Relaxed structures: SnO on PtTeS

In the stack, the two sheets are strained by up to about 3% to share a cell.

The stack (O26Pt15S15Sn26Te15), relaxed in r2SCAN+rVV10:
97
Lattice="13.5469 0 0 -0.2603 13.5444 0 0 0 22.3923" pbc="T T F"
Te 2.079 0.624 6.993
Te 12.015 1.523 6.993
Te 8.377 2.417 7
Te 4.743 3.325 7.003
Te 1.123 4.226 7.004
Te 11.031 5.117 7.001
Te 7.398 6.028 7.004
Te 3.771 6.93 7.005
Te 0.135 7.818 6.995
Te 10.05 8.739 6.997
Te 6.426 9.642 6.996
Te 2.793 10.534 6.991
Te 12.704 11.457 6.99
Te 9.091 12.358 6.989
Te 5.456 13.252 6.994
Pt 0 0.002 8.447
Pt 9.928 0.903 8.439
Pt 6.29 1.804 8.441
Pt 8.946 4.511 8.45
Pt 11.597 7.219 8.442
Pt 7.969 8.125 8.449
Pt 4.345 9.027 8.445
Pt 0.706 9.928 8.425
Pt 10.625 10.836 8.442
Pt 7.007 11.738 8.435
Pt 3.368 12.64 8.425
Pt 2.66 2.709 8.457
Pt 12.583 3.611 8.451
Pt 5.316 5.416 8.458
Pt 1.688 6.318 8.456
S 7.85 0.296 9.635
S 4.201 1.176 9.647
S 2.243 8.439 9.647
S 12.15 9.317 9.643
S 4.912 11.142 9.63
S 1.27 12.01 9.634
S 0.581 2.096 9.666
S 10.504 3.007 9.654
S 6.856 3.899 9.663
S 3.234 4.809 9.675
S 13.142 5.724 9.661
S 9.5 6.615 9.66
S 5.884 7.519 9.67
S 8.541 10.224 9.658
S 11.206 12.929 9.655
Sn 7.069 0.168 13.041
Sn 12.274 1.215 13.018
Sn 3.912 2.269 13.032
Sn 9.098 3.3 13.024
Sn 0.754 4.334 13.02
Sn 5.938 5.382 13.019
Sn 11.139 6.422 13.019
Sn 2.784 7.448 13.033
Sn 7.964 8.498 13.018
Sn 13.171 9.549 13.034
Sn 4.796 10.574 13.046
Sn 9.987 11.63 13.019
Sn 1.64 12.687 13.042
O 0.308 0.172 14.193
O 2.91 0.699 14.241
O 5.495 1.216 14.198
O 8.093 1.731 14.229
O 10.688 2.254 14.185
O 13.284 2.774 14.226
O 2.331 3.299 14.201
O 4.93 3.82 14.235
O 7.522 4.339 14.192
O 10.119 4.858 14.222
O 12.717 5.377 14.189
O 1.761 5.896 14.233
O 4.362 6.419 14.203
O 6.953 6.941 14.229
O 9.552 7.461 14.188
O 12.147 7.987 14.227
O 1.198 8.501 14.198
O 3.785 9.019 14.242
O 6.386 9.544 14.198
O 8.978 10.067 14.225
O 11.575 10.588 14.185
O 0.627 11.118 14.236
O 3.217 11.63 14.2
O 5.808 12.145 14.239
O 8.403 12.674 14.188
O 11.001 13.193 14.223
Sn 9.681 0.691 15.386
Sn 1.318 1.737 15.394
Sn 6.512 2.778 15.392
Sn 11.701 3.816 15.385
Sn 3.347 4.859 15.396
Sn 8.536 5.902 15.387
Sn 0.179 6.938 15.39
Sn 5.374 7.98 15.396
Sn 10.559 9.026 15.385
Sn 2.203 10.066 15.397
Sn 7.399 11.106 15.392
Sn 12.581 12.153 15.388
Sn 4.228 13.195 15.398
